Relaxed structures: Fm-3m Au(100) on Pa-3 ZnSe2(100)

5 cells of Au(100) on 1 of ZnSe2(100), with [031] along [010]; the film is strained by −3.4% and −3.4% in the plane and +5.1% along its normal. The learned potential PET-MAD placed the film on the substrate, for up to three pairs of terminations. DFT then relaxed up to 6 Å on each side of the interface, with the rest of the substrate held and the rest of the film rigid, and the same atoms of each slab alone.

The interface (30 Au, 32 Se and 16 Zn atoms), relaxed in r2SCAN+rVV10:
78
Lattice="6.2798 0 0 0 6.2798 0 0 0 50.4" pbc="T T F"
Se 5.584 0.822 7.015
Se 3.84 3.956 7.012
Zn 3.36 0.041 7.977
Zn 6.068 3.19 7.982
Se 2.442 2.524 8.301
Se 0.701 5.669 8.303
Se 5.577 2.444 10.292
Se 3.848 5.583 10.292
Zn 3.076 3.109 10.809
Zn 0.075 6.248 10.811
Se 2.453 0.691 11.593
Se 0.694 3.829 11.595
Se 5.596 0.683 13.348
Se 3.823 3.823 13.348
Zn 3.14 0 14.032
Zn 0 3.14 14.032
Se 2.457 2.457 14.715
Se 0.683 5.596 14.715
Se 5.596 2.457 16.488
Se 3.823 5.596 16.488
Zn 0 0 17.172
Zn 3.14 3.14 17.172
Se 2.457 0.683 17.855
Se 0.683 3.823 17.855
Se 5.596 0.683 19.628
Se 3.823 3.823 19.628
Zn 3.14 0 20.311
Zn 0 3.14 20.311
Se 2.457 2.457 20.995
Se 0.683 5.596 20.995
Se 5.596 2.457 22.768
Se 3.823 5.596 22.768
Zn 0 0 23.451
Zn 3.14 3.14 23.451
Se 2.457 0.683 24.135
Se 0.683 3.823 24.135
Se 5.599 0.68 25.902
Se 3.822 3.821 25.885
Zn 0.028 3.14 26.549
Zn 3.115 0.001 26.554
Se 2.48 2.472 27.289
Se 0.649 5.589 27.299
Se 5.575 2.442 29.04
Se 3.821 5.6 29.014
Zn 3.308 3.214 29.847
Zn 6.119 0.07 29.856
Se 2.36 0.756 30.241
Se 0.773 3.797 30.363
Au 3.59 3.828 32.429
Au 5.975 5.268 32.417
Au 4.827 1.416 32.514
Au 2.353 0.033 32.655
Au 1.046 2.631 32.666
Au 0.425 0.774 34.702
Au 2.947 2.044 34.729
Au 5.439 3.307 34.713
Au 1.682 4.552 34.724
Au 4.21 5.788 34.725
Au 2.315 0.156 36.881
Au 4.826 1.418 36.87
Au 1.056 2.676 36.876
Au 3.574 3.922 36.893
Au 6.079 5.193 36.871
Au 0.43 0.79 39.032
Au 2.942 2.046 39.032
Au 5.454 3.302 39.032
Au 1.686 4.558 39.032
Au 4.198 5.814 39.032
Au 2.31 0.156 41.208
Au 4.822 1.412 41.208
Au 1.054 2.668 41.208
Au 3.566 3.924 41.208
Au 6.078 5.18 41.208
Au 0.427 0.785 43.383
Au 2.939 2.041 43.383
Au 5.45 3.297 43.383
Au 1.683 4.553 43.383
Au 4.194 5.809 43.383

The slab of Pa-3 ZnSe2(100) alone (32 Se and 16 Zn atoms), relaxed in r2SCAN+rVV10:
48
Lattice="6.2798 0 0 0 6.2798 0 0 0 38.4" pbc="T T F"
Se 5.584 0.822 7.472
Se 3.84 3.956 7.469
Zn 3.36 0.041 8.434
Zn 6.068 3.19 8.44
Se 2.442 2.524 8.759
Se 0.701 5.669 8.761
Se 5.577 2.444 10.749
Se 3.848 5.583 10.75
Zn 3.076 3.109 11.266
Zn 0.075 6.248 11.268
Se 2.453 0.691 12.051
Se 0.694 3.829 12.052
Se 5.596 0.683 13.806
Se 3.823 3.823 13.806
Zn 3.14 0 14.489
Zn 0 3.14 14.489
Se 2.457 2.457 15.172
Se 0.683 5.596 15.172
Se 5.596 2.457 16.946
Se 3.823 5.596 16.946
Zn 0 0 17.629
Zn 3.14 3.14 17.629
Se 2.457 0.683 18.312
Se 0.683 3.823 18.312
Se 5.596 0.683 20.086
Se 3.823 3.823 20.086
Zn 3.14 0 20.769
Zn 0 3.14 20.769
Se 2.457 2.457 21.452
Se 0.683 5.596 21.452
Se 5.596 2.457 23.226
Se 3.823 5.596 23.226
Zn 0 0 23.909
Zn 3.14 3.14 23.909
Se 2.457 0.683 24.592
Se 0.683 3.823 24.592
Se 5.583 0.696 26.359
Se 3.835 3.835 26.359
Zn 6.207 3.113 27.142
Zn 3.213 6.252 27.142
Se 2.425 2.453 27.66
Se 0.713 5.594 27.661
Se 5.586 2.516 29.644
Se 3.832 5.656 29.644
Zn 0.268 0.065 29.971
Zn 2.869 3.206 29.97
Se 2.478 0.828 30.967
Se 0.66 3.967 30.967

The strained slab of Fm-3m Au(100) alone (30 Au atoms), relaxed in r2SCAN+rVV10:
30
Lattice="6.2798 0 0 0 6.2798 0 0 0 24" pbc="T T F"
Au 2.316 0.165 6.62
Au 4.827 1.421 6.62
Au 1.059 2.677 6.62
Au 3.571 3.933 6.62
Au 6.083 5.189 6.62
Au 0.431 0.792 8.767
Au 2.943 2.048 8.767
Au 5.455 3.304 8.767
Au 1.687 4.56 8.766
Au 4.199 5.816 8.767
Au 2.315 0.163 10.92
Au 4.827 1.419 10.921
Au 1.059 2.675 10.92
Au 3.571 3.931 10.92
Au 6.083 5.186 10.92
Au 0.432 0.789 13.076
Au 2.943 2.045 13.076
Au 5.455 3.301 13.076
Au 1.688 4.557 13.076
Au 4.199 5.813 13.076
Au 2.311 0.155 15.252
Au 4.823 1.411 15.252
Au 1.055 2.667 15.252
Au 3.567 3.923 15.252
Au 6.079 5.179 15.252
Au 0.428 0.784 17.428
Au 2.94 2.04 17.428
Au 5.452 3.296 17.428
Au 1.684 4.552 17.428
Au 4.196 5.808 17.428
